Relaxed surfaces of CaB6 (Pm-3m)

Miller indices refer to the conventional cell with roughly a = 4.1 Å. A slab's termination, or an adsorbate's site, needn't be the most stable one. Unless it was free, the lattice is the bulk crystal's, which may come from another functional.

A (111) slab (30 B and 5 Ca atoms), relaxed in r2SCAN+rVV10:
35
Lattice="5.8427 0 0 2.9213 5.0599 0 0 0 25.5229" pbc="T T F"
B 5.843 0.928 7.694
B 3.725 4.596 7.694
B 7.96 4.596 7.694
Ca 2.921 1.687 8.111
B 5.843 2.374 8.426
B 4.978 3.873 8.426
B 6.708 3.873 8.426
B 4.974 2.872 9.89
B 6.711 2.872 9.89
B 5.843 4.376 9.89
Ca 0 0 10.431
B 2.921 0.675 10.853
B 2.045 2.193 10.853
B 3.798 2.193 10.853
B 2.047 1.182 12.277
B 3.795 1.182 12.277
B 2.921 2.696 12.277
Ca 5.843 3.373 12.761
B 0.874 0.505 13.246
B 4.969 0.505 13.246
B 2.921 4.051 13.246
B 5.843 1.012 14.67
B 3.798 4.554 14.67
B 7.888 4.554 14.67
Ca 2.921 1.687 15.091
B 5.843 2.371 15.633
B 4.974 3.875 15.633
B 6.711 3.875 15.633
B 4.978 2.874 17.097
B 6.708 2.874 17.097
B 5.843 4.372 17.097
Ca 0 0 17.412
B 2.921 0.758 17.829
B 2.117 2.151 17.829
B 3.725 2.151 17.829

A (110) slab (48 B and 8 Ca atoms), relaxed in r2SCAN+rVV10:
56
Lattice="5.8427 0 0 0 8.2628 0 0 0 26.7054" pbc="T T F"
B 2.921 0.773 7.794
B 2.921 7.49 7.794
Ca 0 0 7.908
B 2.161 2.051 8.555
B 3.682 2.051 8.555
B 2.161 6.212 8.555
B 3.682 6.212 8.555
B 0.843 2.088 9.529
B 4.999 2.088 9.529
B 0.843 6.175 9.529
B 4.999 6.175 9.529
Ca 2.921 4.131 10.298
B 0 0.837 10.44
B 0 3.305 10.434
B 0 4.958 10.434
B 0 7.426 10.44
Ca 2.921 0 10.601
B 0.876 2.06 11.289
B 4.967 2.06 11.289
B 0.876 6.202 11.289
B 4.967 6.202 11.289
B 2.049 2.063 12.48
B 3.793 2.063 12.48
B 2.049 6.2 12.48
B 3.793 6.2 12.48
B 2.921 3.298 13.339
Ca 0 4.131 13.299
B 2.921 4.964 13.339
Ca 0 0 13.406
B 2.921 0.833 13.366
B 2.921 7.43 13.366
B 2.049 2.068 14.225
B 3.793 2.068 14.225
B 2.049 6.195 14.225
B 3.793 6.195 14.225
B 0.876 2.071 15.416
B 4.967 2.071 15.416
B 0.876 6.192 15.416
B 4.967 6.192 15.416
Ca 2.921 4.131 16.104
B 0 0.826 16.271
B 0 3.295 16.265
B 0 4.968 16.265
B 0 7.436 16.271
Ca 2.921 0 16.407
B 0.843 2.043 17.177
B 4.999 2.043 17.177
B 0.843 6.22 17.177
B 4.999 6.22 17.177
B 2.161 2.081 18.15
B 3.682 2.081 18.15
B 2.161 6.182 18.15
B 3.682 6.182 18.15
Ca 0 4.131 18.797
B 2.921 3.358 18.911
B 2.921 4.905 18.911

A (211) slab (84 B and 14 Ca atoms), relaxed in r2SCAN+rVV10:
98
Lattice="5.8427 0 0 0 14.3116 0 0 0 26.8264" pbc="T T F"
Ca 0 0.235 7.869
B 2.921 0.379 8.23
B 0.815 2.851 8.249
B 5.027 2.851 8.249
B 2.921 7.928 8.324
B 0.865 10.321 8.292
B 4.978 10.321 8.292
B 0 11.616 8.46
B 2.054 1.846 8.608
B 3.788 1.846 8.608
B 1.963 9.203 8.616
B 3.88 9.203 8.616
B 0 4.155 8.694
Ca 2.921 12.045 9.222
Ca 2.921 4.536 9.267
B 2.001 7.67 9.664
B 3.842 7.67 9.664
B 2.052 0.487 9.752
B 3.791 0.487 9.752
B 0 5.327 9.848
B 0 12.522 9.864
B 2.921 9.075 10.092
B 2.921 1.896 10.164
B 0.87 6.72 10.39
B 4.973 6.72 10.39
B 0.88 13.88 10.465
B 4.963 13.88 10.465
Ca 0 2.376 10.982
Ca 0 9.514 10.95
B 0.872 5.29 11.382
B 4.971 5.29 11.382
B 0.868 12.404 11.378
B 4.975 12.404 11.378
B 2.921 2.881 11.528
B 2.921 9.998 11.524
B 0 6.715 11.911
B 0 13.813 11.95
B 2.041 4.295 12.043
B 3.802 4.295 12.043
B 2.048 11.423 12.026
B 3.795 11.423 12.026
Ca 2.921 7.134 12.573
Ca 2.921 14.286 12.583
B 2.048 10.002 13.041
B 3.794 10.002 13.041
B 2.049 2.866 13.052
B 3.794 2.866 13.052
B 0 0.47 13.296
B 0 7.657 13.295
B 2.921 4.301 13.53
B 2.921 11.425 13.531
B 0.873 1.905 13.774
B 4.97 1.905 13.774
B 0.873 9.08 13.786
B 4.97 9.08 13.786
Ca 0 4.797 14.243
Ca 0 11.948 14.254
B 0.881 0.476 14.784
B 4.962 0.476 14.784
B 0.873 7.659 14.8
B 4.969 7.659 14.8
B 2.921 5.269 14.877
B 2.921 12.367 14.915
B 0 1.89 15.298
B 0 9.085 15.303
B 2.053 6.678 15.448
B 3.789 6.678 15.448
B 2.05 13.792 15.444
B 3.793 13.792 15.444
Ca 2.921 2.395 15.844
Ca 2.921 9.568 15.876
B 2.042 5.202 16.361
B 3.801 5.202 16.361
B 2.051 12.362 16.436
B 3.791 12.362 16.436
B 0 2.875 16.663
B 0 10.007 16.734
B 2.921 6.561 16.962
B 2.921 13.755 16.978
B 0.869 4.284 17.074
B 4.973 4.284 17.074
B 0.921 11.412 17.163
B 4.922 11.412 17.163
Ca 0 0.235 17.559
Ca 0 7.037 17.604
B 2.921 0.615 18.132
B 0.867 2.924 18.219
B 4.976 2.924 18.219
B 0.959 9.879 18.21
B 4.884 9.879 18.21
B 2.921 7.466 18.367
B 2.056 8.761 18.534
B 3.786 8.761 18.534
B 0 11.155 18.502
B 2.106 1.919 18.578
B 3.737 1.919 18.578
B 0 4.392 18.596
Ca 2.921 4.536 18.957
